Relaxed structures: Ta2N3

In Ta2N3, a fraction x of the Ta atoms was replaced by Nb. Every composition used one cell of 20 atoms with 8 of these sites, and the atoms and the lattice relaxed.

Ta2N3 (Pnma), relaxed in r2SCAN:
{"group": "Pnma", "cell": {"a": 8.189, "b": 2.981, "c": 8.149}, "sites": [["N", "4c", 0.0465, 0.75, 0.3747], ["N", "4c", 0.121, 0.25, 0.9513], ["N", "4c", 0.2198, 0.75, 0.6996], ["Ta", "4c", 0.0209, 0.25, 0.1868], ["Ta", "4c", 0.1939, 0.25, 0.5051]]}

Ta5Nb3N12 (Pm), relaxed in PBEsol:
{"group": "Pm", "cell": {"a": 8.124, "b": 2.972, "c": 8.169, "beta": 91.52}, "sites": [["N", "1a", 0.0397, 0, 0.6267], ["N", "1a", 0.2195, 0, 0.3177], ["N", "1a", 0.387, 0, 0.5542], ["N", "1a", 0.5519, 0, 0.8733], ["N", "1a", 0.7268, 0, 0.2121], ["N", "1a", 0.8734, 0, 0.9482], ["N", "1b", 0.1268, 0.5, 0.0518], ["N", "1b", 0.2734, 0.5, 0.7883], ["N", "1b", 0.4484, 0.5, 0.1269], ["N", "1b", 0.6137, 0.5, 0.4456], ["N", "1b", 0.7807, 0.5, 0.6811], ["N", "1b", 0.9586, 0.5, 0.3732], ["Nb", "1a", 0.3016, 0, 0.9762], ["Nb", "1b", 0.1943, 0.5, 0.5117], ["Nb", "1b", 0.6985, 0.5, 0.0241], ["Ta", "1a", 0.4713, 0, 0.3102], ["Ta", "1a", 0.8061, 0, 0.4885], ["Ta", "1a", 0.9878, 0, 0.1849], ["Ta", "1b", 0.0125, 0.5, 0.815], ["Ta", "1b", 0.5281, 0.5, 0.6903]]}

Ta3Nb5N12 (Pm), relaxed in PBEsol:
{"group": "Pm", "cell": {"a": 8.109, "b": 2.976, "c": 8.156, "beta": 90.96}, "sites": [["N", "1a", 0.0523, 0, 0.8812], ["N", "1a", 0.127, 0, 0.5451], ["N", "1a", 0.3735, 0, 0.0504], ["N", "1a", 0.4459, 0, 0.3737], ["N", "1a", 0.7127, 0, 0.2229], ["N", "1a", 0.8004, 0, 0.724], ["N", "1b", 0.1846, 0.5, 0.2814], ["N", "1b", 0.2955, 0.5, 0.7757], ["N", "1b", 0.5454, 0.5, 0.6216], ["N", "1b", 0.6274, 0.5, 0.9518], ["N", "1b", 0.8735, 0.5, 0.4587], ["N", "1b", 0.9502, 0.5, 0.114], ["Nb", "1a", 0.4933, 0, 0.8053], ["Nb", "1a", 0.6836, 0, 0.4815], ["Nb", "1a", 0.9917, 0, 0.3059], ["Nb", "1b", 0.0019, 0.5, 0.6933], ["Nb", "1b", 0.5236, 0.5, 0.1993], ["Ta", "1a", 0.8138, 0, 0.9759], ["Ta", "1b", 0.192, 0.5, 0.0245], ["Ta", "1b", 0.3115, 0.5, 0.5136]]}

TaNb7N12 (Pm), relaxed in PBEsol:
{"group": "Pm", "cell": {"a": 8.056, "b": 2.977, "c": 8.182, "beta": 90.28}, "sites": [["N", "1a", 0.0482, 0, 0.1214], ["N", "1a", 0.1256, 0, 0.4538], ["N", "1a", 0.3735, 0, 0.9549], ["N", "1a", 0.452, 0, 0.6199], ["N", "1a", 0.7006, 0, 0.7774], ["N", "1a", 0.797, 0, 0.2789], ["N", "1b", 0.206, 0.5, 0.7226], ["N", "1b", 0.298, 0.5, 0.2221], ["N", "1b", 0.5503, 0.5, 0.3796], ["N", "1b", 0.6259, 0.5, 0.0456], ["N", "1b", 0.8728, 0.5, 0.5469], ["N", "1b", 0.9509, 0.5, 0.8775], ["Nb", "1a", 0.0079, 0, 0.6955], ["Nb", "1a", 0.4963, 0, 0.1943], ["Nb", "1a", 0.8127, 0, 0.02], ["Nb", "1b", 0.1859, 0.5, 0.9795], ["Nb", "1b", 0.313, 0.5, 0.4779], ["Nb", "1b", 0.5003, 0.5, 0.8062], ["Nb", "1b", 0.9949, 0.5, 0.3047], ["Ta", "1a", 0.6881, 0, 0.5212]]}

Nb2N3 (Pnma), relaxed in r2SCAN:
{"group": "Pnma", "cell": {"a": 8.23, "b": 2.989, "c": 8.126}, "sites": [["N", "4c", 0.0463, 0.75, 0.3735], ["N", "4c", 0.1213, 0.25, 0.9524], ["N", "4c", 0.2213, 0.75, 0.7012], ["Nb", "4c", 0.0215, 0.25, 0.1866], ["Nb", "4c", 0.1939, 0.25, 0.5046]]}

Nb2N3 (Pnma), relaxed in PBEsol:
{"group": "Pnma", "cell": {"a": 8.188, "b": 2.975, "c": 8.051}, "sites": [["N", "4c", 0.046, 0.75, 0.374], ["N", "4c", 0.1215, 0.25, 0.9513], ["N", "4c", 0.2221, 0.75, 0.7031], ["Nb", "4c", 0.0212, 0.25, 0.1868], ["Nb", "4c", 0.1946, 0.25, 0.5041]]}
